Relaxed structures from a DFT study of the etch step (*O)2SiF2 + HF(g) → (*O)SiF3 + *OH (HF breaking the Si-O back bond) on α-quartz SiO2(0001) with 9.7 geminal silanols per nm²

They can include metastable forms and reference structures, such as a clean host or a free molecule. Learned potentials proposed many of the starting structures, and made any amorphous part.

A slab (F3H27O82Si35), relaxed in r2SCAN+rVV10 with the first 56 atoms held:
147
Lattice="12.8783 0 0 -6.4392 11.153 0 0 0 25" pbc="T T F"
O 4.898 0.035 6
H 0.004 0.703 6.009
O 0.299 1.628 6
H 8.283 2.296 6.009
O 8.578 3.221 6
H 3.683 3.89 6.009
O 3.978 4.815 6
H -0.916 5.483 6.009
O -0.621 6.408 6
H 7.363 7.076 6.009
O 7.658 8.001 6
H 2.764 8.669 6.009
O 3.058 9.595 6
H -1.836 10.263 6.009
H 6.634 0.006 6.192
H 2.035 1.599 6.192
H 10.314 3.192 6.192
H 5.714 4.786 6.192
H 1.115 6.379 6.192
H -3.484 7.972 6.192
H 4.794 9.565 6.192
O 7.541 0.274 6.441
O 2.942 1.867 6.441
O -1.658 3.46 6.441
O 6.621 5.053 6.441
O 2.022 6.647 6.441
O -2.578 8.24 6.441
O 5.701 9.833 6.441
Si 4.106 0.968 7.098
Si -0.493 2.562 7.098
Si 7.786 4.155 7.098
Si 3.187 5.748 7.098
Si -1.413 7.341 7.098
Si 6.866 8.935 7.098
Si 2.267 10.528 7.098
O 9.677 0.513 7.697
O 5.077 2.107 7.697
O 0.478 3.7 7.697
O 8.757 5.293 7.697
O 4.157 6.887 7.697
O -0.442 8.48 7.697
O -5.042 10.073 7.697
O -0.869 1.538 8.291
O 7.41 3.131 8.291
O 2.81 4.724 8.291
O -1.789 6.317 8.291
O 6.49 7.911 8.291
O 1.891 9.504 8.291
O -2.709 11.097 8.291
Si 10.744 0.739 8.89
Si 6.144 2.333 8.89
Si 1.545 3.926 8.89
Si -3.054 5.519 8.89
Si 5.225 7.113 8.89
Si 0.625 8.706 8.89
Si -3.974 10.299 8.89
O 6.631 0.908 9.466
O 2.027 2.512 9.497
O 10.297 4.106 9.498
O 5.707 5.699 9.496
O 1.119 7.289 9.474
O -3.494 8.886 9.496
O 4.774 10.471 9.481
O 10.054 1.579 10.087
O 5.475 3.162 10.101
O 0.858 4.765 10.088
O 9.143 6.368 10.097
O 4.521 7.943 10.082
O -0.064 9.532 10.092
O -4.661 11.133 10.089
Si 1.725 1.472 10.696
Si 10.014 3.068 10.705
Si 5.426 4.659 10.702
Si 0.83 6.261 10.685
Si -3.777 7.861 10.713
Si 4.46 9.437 10.682
Si -0.111 11.033 10.674
O 4.854 0.108 11.291
O 0.26 1.682 11.334
O 3.958 4.854 11.347
O -0.625 6.507 11.337
O 2.995 9.663 11.32
O 8.564 3.301 11.377
O 7.657 8.117 11.394
O 7.426 0.109 11.833
O -1.733 3.287 11.838
O 6.549 4.888 11.844
O 1.959 6.476 11.821
O 5.572 9.657 11.829
O 2.84 1.678 11.855
O -2.645 8.088 11.85
Si 4.162 0.983 12.454
Si -0.441 2.576 12.488
Si 7.84 4.195 12.515
Si 3.259 5.783 12.472
Si -1.332 7.397 12.486
Si 6.876 9.006 12.501
Si 2.307 10.584 12.462
O 9.794 0.549 12.952
O 5.206 2.059 13.026
O 0.632 3.666 12.998
O 4.335 6.863 12.982
O -0.296 8.496 13.046
O -5.028 10.194 13.027
O 8.881 5.292 13.084
O 3.753 0.03 13.708
O -1.752 6.485 13.747
O -0.861 1.683 13.763
O 7.392 3.302 13.783
O 2.816 4.919 13.767
O 6.475 8.13 13.792
O 1.901 9.719 13.765
Si -3.988 10.411 14.219
Si 10.744 0.804 14.251
Si 6.151 2.408 14.299
Si 1.561 4.038 14.268
Si -2.941 5.537 14.287
Si 5.25 7.195 14.285
Si 0.693 8.792 14.302
O -2.132 4.255 14.847
F -3.543 9.041 14.846
O 6.024 5.942 14.949
O 1.448 7.495 14.91
O 4.945 10.648 14.906
O 6.896 1.155 14.996
O 2.318 2.776 14.967
H 10.319 3.414 15.123
H 4.509 9.811 15.141
H 6.493 0.303 15.249
H 5.608 5.094 15.192
H 1.01 6.656 15.158
H 8.923 1.564 15.311
O 9.878 1.741 15.284
H 4.292 3.137 15.306
O 5.248 3.308 15.324
H -0.304 4.714 15.276
O 0.654 4.905 15.309
H 3.348 7.808 15.285
O 4.299 8.021 15.324
F 1.783 0.078 15.393
H 1.826 2.049 15.364
H 8.216 6.435 15.434
O -0.121 9.655 15.422
O 9.171 6.299 15.518
H -0.807 9.167 15.909
H -2.625 7.354 16.254
F -1.838 7.768 16.598

A slab (F3H27O82Si35), relaxed in r2SCAN+rVV10 with the first 56 atoms held:
147
Lattice="12.8783 0 0 -6.4392 11.153 0 0 0 25" pbc="T T F"
O 4.898 0.035 6
H 0.004 0.703 6.009
O 0.299 1.628 6
H 8.283 2.296 6.009
O 8.578 3.221 6
H 3.683 3.89 6.009
O 3.978 4.815 6
H -0.916 5.483 6.009
O -0.621 6.408 6
H 7.363 7.076 6.009
O 7.658 8.001 6
H 2.764 8.669 6.009
O 3.058 9.595 6
H -1.836 10.263 6.009
H 6.634 0.006 6.192
H 2.035 1.599 6.192
H 10.314 3.192 6.192
H 5.714 4.786 6.192
H 1.115 6.379 6.192
H -3.484 7.972 6.192
H 4.794 9.565 6.192
O 7.541 0.274 6.441
O 2.942 1.867 6.441
O -1.658 3.46 6.441
O 6.621 5.053 6.441
O 2.022 6.647 6.441
O -2.578 8.24 6.441
O 5.701 9.833 6.441
Si 4.106 0.968 7.098
Si -0.493 2.562 7.098
Si 7.786 4.155 7.098
Si 3.187 5.748 7.098
Si -1.413 7.341 7.098
Si 6.866 8.935 7.098
Si 2.267 10.528 7.098
O 9.677 0.513 7.697
O 5.077 2.107 7.697
O 0.478 3.7 7.697
O 8.757 5.293 7.697
O 4.157 6.887 7.697
O -0.442 8.48 7.697
O -5.042 10.073 7.697
O -0.869 1.538 8.291
O 7.41 3.131 8.291
O 2.81 4.724 8.291
O -1.789 6.317 8.291
O 6.49 7.911 8.291
O 1.891 9.504 8.291
O -2.709 11.097 8.291
Si 10.744 0.739 8.89
Si 6.144 2.333 8.89
Si 1.545 3.926 8.89
Si -3.054 5.519 8.89
Si 5.225 7.113 8.89
Si 0.625 8.706 8.89
Si -3.974 10.299 8.89
O 6.646 0.916 9.47
O 2.028 2.51 9.49
O 10.282 4.095 9.479
O 5.691 5.688 9.478
O 1.092 7.293 9.512
O -3.499 8.88 9.481
O 4.784 10.474 9.484
O 10.049 1.568 10.088
O 5.472 3.162 10.102
O 0.855 4.763 10.087
O 9.148 6.361 10.097
O 4.554 7.945 10.1
O -0.06 9.545 10.087
O -4.651 11.132 10.098
Si 1.733 1.476 10.695
Si 10.001 3.063 10.692
Si 5.429 4.662 10.698
Si 0.815 6.247 10.716
Si -3.764 7.856 10.702
Si 4.502 9.442 10.695
Si -0.086 11.041 10.678
O 4.889 0.132 11.311
O 0.272 1.687 11.342
O 3.039 9.646 11.346
O 8.55 3.273 11.369
O 3.974 4.858 11.372
O -0.634 6.46 11.4
O 7.671 8.095 11.39
O 7.471 0.104 11.827
O 2.858 1.696 11.841
O -1.737 3.298 11.807
O 6.571 4.918 11.813
O 1.954 6.451 11.847
O -2.62 8.107 11.817
O 5.631 9.679 11.831
Si 4.188 1.031 12.45
Si -0.439 2.614 12.464
Si 7.865 4.229 12.485
Si 3.252 5.758 12.505
Si -1.349 7.396 12.511
Si 6.922 8.994 12.503
Si 2.338 10.57 12.473
O 9.846 0.504 12.983
O 5.223 2.13 13
O 0.62 3.719 12.96
O 8.948 5.306 12.99
O 4.295 6.862 13.037
O -0.281 8.494 13.027
O -4.926 10.123 13.055
O 3.796 0.108 13.728
O -0.874 1.75 13.754
O 7.39 3.398 13.788
O 2.815 4.866 13.786
O -1.826 6.595 13.822
O 6.477 8.132 13.786
O 1.916 9.721 13.78
Si -3.85 10.337 14.219
Si 10.736 0.902 14.276
Si 6.158 2.48 14.28
Si 1.505 4.051 14.278
Si -3.01 5.594 14.309
Si 5.227 7.247 14.307
Si 0.686 8.811 14.288
F -3.202 8.989 14.722
O -2.123 4.342 14.847
O 6.919 1.226 14.96
O 2.119 2.751 15.032
O 5.95 6.004 15.039
O 1.415 7.545 14.972
O 4.992 10.84 15.095
H 6.525 0.361 15.181
H 8.862 1.659 15.248
O 9.818 1.84 15.246
H 10.331 3.519 15.164
H -0.361 4.797 15.23
H 5.545 5.137 15.225
H 0.995 6.675 15.153
H 4.626 9.942 15.235
H 4.291 3.146 15.336
O 5.239 3.348 15.32
O 0.599 4.998 15.251
H 7.982 6.226 15.346
H 3.369 7.974 15.308
O 4.32 8.186 15.295
O -0.162 9.731 15.353
O 8.941 6.199 15.477
H -1.061 9.437 15.537
F -4.529 10.964 15.487
H 1.522 2.212 15.578
H -0.329 0.636 16.145
F 0.04 1.418 16.525

A slab (F3H27O82Si35), relaxed in r2SCAN+rVV10 with the first 56 atoms held:
147
Lattice="12.8783 0 0 -6.4392 11.153 0 0 0 25" pbc="T T F"
O 4.898 0.035 6
H 0.004 0.703 6.009
O 0.299 1.628 6
H 8.283 2.296 6.009
O 8.578 3.221 6
H 3.683 3.89 6.009
O 3.978 4.815 6
H -0.916 5.483 6.009
O -0.621 6.408 6
H 7.363 7.076 6.009
O 7.658 8.001 6
H 2.764 8.669 6.009
O 3.058 9.595 6
H -1.836 10.263 6.009
H 6.634 0.006 6.192
H 2.035 1.599 6.192
H 10.314 3.192 6.192
H 5.714 4.786 6.192
H 1.115 6.379 6.192
H -3.484 7.972 6.192
H 4.794 9.565 6.192
O 7.541 0.274 6.441
O 2.942 1.867 6.441
O -1.658 3.46 6.441
O 6.621 5.053 6.441
O 2.022 6.647 6.441
O -2.578 8.24 6.441
O 5.701 9.833 6.441
Si 4.106 0.968 7.098
Si -0.493 2.562 7.098
Si 7.786 4.155 7.098
Si 3.187 5.748 7.098
Si -1.413 7.341 7.098
Si 6.866 8.935 7.098
Si 2.267 10.528 7.098
O 9.677 0.513 7.697
O 5.077 2.107 7.697
O 0.478 3.7 7.697
O 8.757 5.293 7.697
O 4.157 6.887 7.697
O -0.442 8.48 7.697
O -5.042 10.073 7.697
O -0.869 1.538 8.291
O 7.41 3.131 8.291
O 2.81 4.724 8.291
O -1.789 6.317 8.291
O 6.49 7.911 8.291
O 1.891 9.504 8.291
O -2.709 11.097 8.291
Si 10.744 0.739 8.89
Si 6.144 2.333 8.89
Si 1.545 3.926 8.89
Si -3.054 5.519 8.89
Si 5.225 7.113 8.89
Si 0.625 8.706 8.89
Si -3.974 10.299 8.89
O 6.646 0.911 9.458
O 2.023 2.512 9.502
O 10.303 4.111 9.51
O 5.694 5.689 9.481
O 1.079 7.282 9.486
O -3.494 8.881 9.477
O 4.784 10.474 9.482
O 10.054 1.577 10.087
O 5.474 3.157 10.104
O 0.849 4.759 10.089
O 9.138 6.369 10.091
O 4.546 7.949 10.093
O -0.058 9.538 10.09
O -4.647 11.129 10.101
Si 1.735 1.47 10.704
Si 10.019 3.064 10.712
Si 5.426 4.658 10.696
Si 0.804 6.25 10.698
Si -3.768 7.862 10.7
Si 4.494 9.445 10.693
Si -0.096 11.039 10.666
O 4.872 0.127 11.28
O 3.959 4.846 11.347
O 3.03 9.665 11.34
O 0.274 1.66 11.359
O 8.565 3.287 11.376
O -0.636 6.459 11.402
O 7.675 8.127 11.393
O 7.445 0.108 11.825
O -1.726 3.257 11.85
O 6.563 4.908 11.817
O 1.957 6.483 11.804
O -2.626 8.107 11.818
O 5.617 9.684 11.832
O 2.854 1.683 11.859
Si 4.189 1.001 12.448
Si -0.432 2.558 12.506
Si 7.861 4.229 12.492
Si 3.257 5.793 12.454
Si -1.352 7.402 12.509
Si 6.903 8.998 12.516
Si 2.322 10.589 12.463
O 4.329 6.878 12.949
O 9.802 0.553 12.968
O 5.232 2.085 13.01
O 0.645 3.641 13.018
O 8.934 5.316 13.005
O -0.29 8.505 13.022
O -4.982 10.141 13.107
O 3.797 0.041 13.698
O -0.85 1.663 13.791
O 7.395 3.378 13.783
O 2.803 4.961 13.763
O -1.832 6.607 13.825
O 6.459 8.108 13.772
O 1.913 9.729 13.771
Si 10.721 0.842 14.274
Si 6.167 2.461 14.286
Si 1.556 4.079 14.28
Si -3.006 5.591 14.313
Si 5.216 7.211 14.274
Si 0.68 8.821 14.28
Si -3.937 10.446 14.273
O -2.108 4.328 14.815
O 6.937 1.218 14.98
O 2.338 2.869 15.034
O 5.939 5.957 14.977
O 1.402 7.543 14.953
F -3.403 9.165 15.012
O 4.841 10.657 14.994
H 10.347 3.508 15.139
H 0.978 6.68 15.147
H 4.367 9.796 15.05
H 6.54 0.356 15.204
H -0.345 4.775 15.208
H 5.534 5.099 15.2
H 3.292 7.833 15.235
F 1.844 0.245 15.35
H 8.911 1.633 15.322
O 9.869 1.799 15.286
H 4.279 3.149 15.289
O 5.236 3.325 15.313
O 0.614 4.972 15.267
O 4.234 8.085 15.25
H 1.882 2.094 15.381
H 8.029 6.299 15.388
O -0.159 9.733 15.356
O 8.979 6.172 15.514
H -1.053 9.444 15.565
H 6.125 10.012 15.921
F 6.769 9.453 16.323

A slab (F3H27O82Si35), relaxed in r2SCAN+rVV10 with the first 56 atoms held:
147
Lattice="12.8783 0 0 -6.4392 11.153 0 0 0 25" pbc="T T F"
O 4.898 0.035 6
H 0.004 0.703 6.009
O 0.299 1.628 6
H 8.283 2.296 6.009
O 8.578 3.221 6
H 3.683 3.89 6.009
O 3.978 4.815 6
H -0.916 5.483 6.009
O -0.621 6.408 6
H 7.363 7.076 6.009
O 7.658 8.001 6
H 2.764 8.669 6.009
O 3.058 9.595 6
H -1.836 10.263 6.009
H 6.634 0.006 6.192
H 2.035 1.599 6.192
H 10.314 3.192 6.192
H 5.714 4.786 6.192
H 1.115 6.379 6.192
H -3.484 7.972 6.192
H 4.794 9.565 6.192
O 7.541 0.274 6.441
O 2.942 1.867 6.441
O -1.658 3.46 6.441
O 6.621 5.053 6.441
O 2.022 6.647 6.441
O -2.578 8.24 6.441
O 5.701 9.833 6.441
Si 4.106 0.968 7.098
Si -0.493 2.562 7.098
Si 7.786 4.155 7.098
Si 3.187 5.748 7.098
Si -1.413 7.341 7.098
Si 6.866 8.935 7.098
Si 2.267 10.528 7.098
O 9.677 0.513 7.697
O 5.077 2.107 7.697
O 0.478 3.7 7.697
O 8.757 5.293 7.697
O 4.157 6.887 7.697
O -0.442 8.48 7.697
O -5.042 10.073 7.697
O -0.869 1.538 8.291
O 7.41 3.131 8.291
O 2.81 4.724 8.291
O -1.789 6.317 8.291
O 6.49 7.911 8.291
O 1.891 9.504 8.291
O -2.709 11.097 8.291
Si 10.744 0.739 8.89
Si 6.144 2.333 8.89
Si 1.545 3.926 8.89
Si -3.054 5.519 8.89
Si 5.225 7.113 8.89
Si 0.625 8.706 8.89
Si -3.974 10.299 8.89
O 6.636 0.913 9.465
O 2.039 2.519 9.504
O 10.314 4.097 9.466
O 5.681 5.689 9.491
O 1.096 7.301 9.528
O -3.503 8.879 9.483
O 4.793 10.476 9.478
O 10.022 1.562 10.07
O 5.472 3.158 10.105
O 0.848 4.768 10.08
O 9.15 6.36 10.098
O 4.543 7.947 10.093
O -0.069 9.552 10.084
O -4.638 11.139 10.102
Si 1.746 1.48 10.707
Si 9.972 3.059 10.656
Si 5.41 4.656 10.704
Si 0.812 6.246 10.723
Si -3.769 7.856 10.706
Si 4.498 9.445 10.685
Si -0.093 11.047 10.683
O 4.898 0.159 11.347
O 0.27 1.692 11.329
O 8.504 3.319 11.259
O 3.037 9.669 11.332
O 3.947 4.826 11.368
O -0.637 6.461 11.406
O 7.665 8.091 11.389
O 7.469 0.12 11.82
O -1.809 3.239 11.822
O 6.533 4.915 11.839
O -2.624 8.11 11.82
O 5.624 9.676 11.819
O 2.855 1.698 11.874
O 1.946 6.427 11.867
Si -0.482 2.592 12.442
Si 7.862 4.225 12.437
Si 4.188 1.036 12.502
Si 3.237 5.712 12.519
Si -1.354 7.398 12.517
Si 6.902 8.983 12.504
Si 2.347 10.604 12.459
O 0.518 3.77 12.902
O 8.949 5.3 12.944
O 9.834 0.566 12.953
O -0.283 8.49 13.039
O 5.202 2.124 13.114
O 4.296 6.783 13.073
O -4.953 10.119 13.052
O 3.764 0.081 13.748
O 7.479 3.313 13.707
O -0.823 1.714 13.762
O 2.769 4.797 13.785
O -1.846 6.593 13.823
O 6.455 8.108 13.772
O 1.932 9.734 13.757
Si 1.393 4.082 14.216
Si -3.924 10.37 14.247
Si 10.78 0.824 14.255
Si 6.263 2.445 14.31
Si -3.029 5.572 14.279
Si 5.251 7.182 14.325
Si 0.714 8.815 14.274
O -2.133 4.313 14.798
O 7.004 1.154 14.94
O 1.452 7.544 14.943
F -3.34 9.039 14.855
O 5.005 10.67 14.89
H 1.123 1.993 15.021
O 1.809 2.674 14.962
O 6.05 5.965 15.015
H 10.334 3.486 15.12
H 1.005 6.692 15.139
H 4.578 9.834 15.147
H 6.591 0.3 15.172
H -0.417 4.854 15.216
O 0.546 5.046 15.214
H 5.701 5.078 15.25
H 8.965 1.569 15.32
O 9.92 1.747 15.297
H 7.957 6.174 15.327
H 3.371 7.855 15.321
O 4.323 8.055 15.349
O 5.548 3.391 15.421
O -0.121 9.718 15.363
F -4.654 11.112 15.429
O 8.92 6.147 15.455
H -1.012 9.424 15.579
H 4.846 3.006 15.985
H 2.846 2.417 16.055
F 3.557 2.28 16.696

A slab (F3H27O82Si35), relaxed in r2SCAN+rVV10 with the first 56 atoms held:
147
Lattice="12.8783 0 0 -6.4392 11.153 0 0 0 25" pbc="T T F"
O 4.898 0.035 6
H 0.004 0.703 6.009
O 0.299 1.628 6
H 8.283 2.296 6.009
O 8.578 3.221 6
H 3.683 3.89 6.009
O 3.978 4.815 6
H -0.916 5.483 6.009
O -0.621 6.408 6
H 7.363 7.076 6.009
O 7.658 8.001 6
H 2.764 8.669 6.009
O 3.058 9.595 6
H -1.836 10.263 6.009
H 6.634 0.006 6.192
H 2.035 1.599 6.192
H 10.314 3.192 6.192
H 5.714 4.786 6.192
H 1.115 6.379 6.192
H -3.484 7.972 6.192
H 4.794 9.565 6.192
O 7.541 0.274 6.441
O 2.942 1.867 6.441
O -1.658 3.46 6.441
O 6.621 5.053 6.441
O 2.022 6.647 6.441
O -2.578 8.24 6.441
O 5.701 9.833 6.441
Si 4.106 0.968 7.098
Si -0.493 2.562 7.098
Si 7.786 4.155 7.098
Si 3.187 5.748 7.098
Si -1.413 7.341 7.098
Si 6.866 8.935 7.098
Si 2.267 10.528 7.098
O 9.677 0.513 7.697
O 5.077 2.107 7.697
O 0.478 3.7 7.697
O 8.757 5.293 7.697
O 4.157 6.887 7.697
O -0.442 8.48 7.697
O -5.042 10.073 7.697
O -0.869 1.538 8.291
O 7.41 3.131 8.291
O 2.81 4.724 8.291
O -1.789 6.317 8.291
O 6.49 7.911 8.291
O 1.891 9.504 8.291
O -2.709 11.097 8.291
Si 10.744 0.739 8.89
Si 6.144 2.333 8.89
Si 1.545 3.926 8.89
Si -3.054 5.519 8.89
Si 5.225 7.113 8.89
Si 0.625 8.706 8.89
Si -3.974 10.299 8.89
O 6.627 0.912 9.48
O 2.049 2.523 9.513
O 10.297 4.107 9.5
O 5.704 5.695 9.48
O 1.085 7.29 9.506
O -3.484 8.888 9.484
O 4.797 10.469 9.463
O 10.05 1.57 10.085
O 5.479 3.163 10.102
O 0.856 4.765 10.09
O 9.141 6.385 10.093
O 4.502 7.933 10.072
O -0.067 9.538 10.087
O -4.655 11.139 10.086
Si 1.741 1.471 10.703
Si 9.999 3.061 10.696
Si 5.435 4.663 10.693
Si 0.831 6.251 10.718
Si -3.739 7.88 10.721
Si 4.444 9.432 10.65
Si -0.127 11.032 10.681
O 2.964 9.7 11.232
O 4.837 0.101 11.297
O 0.262 1.693 11.308
O 8.537 3.278 11.341
O 3.975 4.846 11.355
O -0.589 6.457 11.456
O 7.739 8.216 11.46
O -1.757 3.268 11.841
O 6.57 4.925 11.812
O 1.988 6.472 11.826
O -2.565 8.1 11.807
O 5.516 9.612 11.832
O 7.396 0.094 11.862
O 2.83 1.654 11.894
Si 2.314 10.581 12.42
Si 4.152 0.948 12.485
Si -0.446 2.578 12.46
Si 7.859 4.218 12.473
Si 3.275 5.766 12.484
Si 6.861 9.057 12.524
Si -1.33 7.391 12.553
O 9.791 0.554 12.917
O 0.618 3.667 12.985
O 8.954 5.278 12.992
O 4.337 6.845 13.014
O -5.202 10.382 13.046
O 5.2 2.029 13.057
O -0.298 8.497 13.129
H -5.814 11.044 13.405
O -0.823 1.621 13.714
O 7.385 3.355 13.749
O 1.998 9.65 13.701
O -2.638 11.12 13.727
O 2.821 4.88 13.763
O -1.835 6.57 13.843
O 6.474 8.142 13.789
Si 10.741 0.794 14.216
Si 6.184 2.425 14.287
Si 1.544 4.03 14.259
Si -2.99 5.528 14.307
Si 5.269 7.2 14.296
Si 0.777 8.788 14.304
F -3.712 8.827 14.534
O -2.072 4.267 14.784
Si -3.454 10.34 14.839
O 4.956 10.633 14.849
O 1.485 7.485 14.949
O 6.999 1.216 14.982
O 2.255 2.75 14.978
O 6.044 5.945 14.957
H 10.389 3.445 15.114
H 1.042 6.633 15.145
H 4.532 9.795 15.11
H 6.677 0.319 15.205
H -0.331 4.742 15.21
H 5.634 5.093 15.194
H 8.939 1.601 15.264
O 9.904 1.736 15.257
H 4.326 3.137 15.314
O 5.281 3.305 15.332
O 0.632 4.922 15.276
H 3.38 7.799 15.323
O 4.327 8.026 15.346
H 1.723 2.079 15.417
H 8.024 6.157 15.368
O 0.108 9.764 15.431
O 8.973 6.037 15.527
F -4.673 11.123 15.465
H -0.745 9.565 15.834
F -2.472 10.254 16.094

A slab (F3H27O82Si35), relaxed in r2SCAN+rVV10 with the first 56 atoms held:
147
Lattice="12.8783 0 0 -6.4392 11.153 0 0 0 25" pbc="T T F"
O 4.898 0.035 6
H 0.004 0.703 6.009
O 0.299 1.628 6
H 8.283 2.296 6.009
O 8.578 3.221 6
H 3.683 3.89 6.009
O 3.978 4.815 6
H -0.916 5.483 6.009
O -0.621 6.408 6
H 7.363 7.076 6.009
O 7.658 8.001 6
H 2.764 8.669 6.009
O 3.058 9.595 6
H -1.836 10.263 6.009
H 6.634 0.006 6.192
H 2.035 1.599 6.192
H 10.314 3.192 6.192
H 5.714 4.786 6.192
H 1.115 6.379 6.192
H -3.484 7.972 6.192
H 4.794 9.565 6.192
O 7.541 0.274 6.441
O 2.942 1.867 6.441
O -1.658 3.46 6.441
O 6.621 5.053 6.441
O 2.022 6.647 6.441
O -2.578 8.24 6.441
O 5.701 9.833 6.441
Si 4.106 0.968 7.098
Si -0.493 2.562 7.098
Si 7.786 4.155 7.098
Si 3.187 5.748 7.098
Si -1.413 7.341 7.098
Si 6.866 8.935 7.098
Si 2.267 10.528 7.098
O 9.677 0.513 7.697
O 5.077 2.107 7.697
O 0.478 3.7 7.697
O 8.757 5.293 7.697
O 4.157 6.887 7.697
O -0.442 8.48 7.697
O -5.042 10.073 7.697
O -0.869 1.538 8.291
O 7.41 3.131 8.291
O 2.81 4.724 8.291
O -1.789 6.317 8.291
O 6.49 7.911 8.291
O 1.891 9.504 8.291
O -2.709 11.097 8.291
Si 10.744 0.739 8.89
Si 6.144 2.333 8.89
Si 1.545 3.926 8.89
Si -3.054 5.519 8.89
Si 5.225 7.113 8.89
Si 0.625 8.706 8.89
Si -3.974 10.299 8.89
O 6.711 0.92 9.424
O 2.028 2.52 9.525
O 10.278 4.108 9.511
O 5.68 5.685 9.483
O 1.071 7.284 9.498
O -3.469 8.889 9.476
O 4.797 10.485 9.506
O 10.036 1.573 10.077
O 5.462 3.147 10.103
O 0.819 4.755 10.071
O 9.152 6.386 10.098
O 4.553 7.954 10.096
O -0.062 9.546 10.081
O -4.659 11.125 10.099
Si -0.084 11.059 10.624
Si 1.716 1.464 10.714
Si 9.979 3.056 10.705
Si 5.39 4.649 10.69
Si 0.765 6.238 10.691
Si -3.755 7.883 10.704
Si 4.492 9.446 10.708
O 4.862 0.224 11.131
O 0.239 1.663 11.333
O 3.914 4.837 11.322
O 3.017 9.668 11.33
O 8.513 3.263 11.353
O -0.686 6.445 11.375
O 7.705 8.205 11.399
O 7.413 0.092 11.831
O -1.772 3.26 11.844
O 6.514 4.893 11.824
O 1.888 6.441 11.829
O -2.624 8.136 11.845
O 2.807 1.628 11.901
O 5.6 9.653 11.875
Si 4.18 0.944 12.404
Si -0.471 2.558 12.482
Si 7.807 4.188 12.484
Si 3.192 5.741 12.455
Si -1.37 7.363 12.517
Si 2.303 10.581 12.462
Si 6.858 8.925 12.568
O 9.773 0.556 12.96
O 0.598 3.652 12.989
O 8.89 5.264 12.995
O 4.222 6.844 12.98
O -0.308 8.454 13.049
O 5.148 2.05 13.053
H -2.587 10.071 13.158
O -5.112 9.97 13.443
O -2.48 10.952 13.54
O 6.434 7.866 13.69
O -0.879 1.679 13.772
O 7.335 3.335 13.771
O 2.776 4.883 13.757
O -1.875 6.555 13.812
O 1.901 9.7 13.757
Si 10.726 0.802 14.259
Si 6.13 2.396 14.297
Si 1.51 4.028 14.271
Si -3.066 5.561 14.305
Si 5.156 7.088 14.283
Si 0.673 8.801 14.294
O -2.196 4.304 14.858
O 4.953 10.638 14.88
O 6.94 1.161 14.955
O 2.259 2.796 15.012
O 5.852 5.815 14.978
O 1.407 7.539 14.984
Si -4.73 9.913 15.005
H 10.275 3.463 15.15
H 4.534 9.798 15.142
H 6.559 0.291 15.185
H -0.368 4.753 15.229
H 5.445 4.964 15.231
H 0.98 6.681 15.183
F -3.347 9.185 15.231
H 8.903 1.549 15.31
O 9.862 1.715 15.308
H 1.798 2.01 15.323
H 4.252 3.046 15.323
O 0.591 4.942 15.266
H 3.328 7.844 15.294
O 4.287 8.017 15.308
O 5.208 3.219 15.37
H 7.93 6.161 15.354
O 8.892 6.237 15.442
H -1.141 9.594 15.358
O -0.184 9.71 15.357
F 1.825 0.217 15.591
F 7.147 9.165 15.944
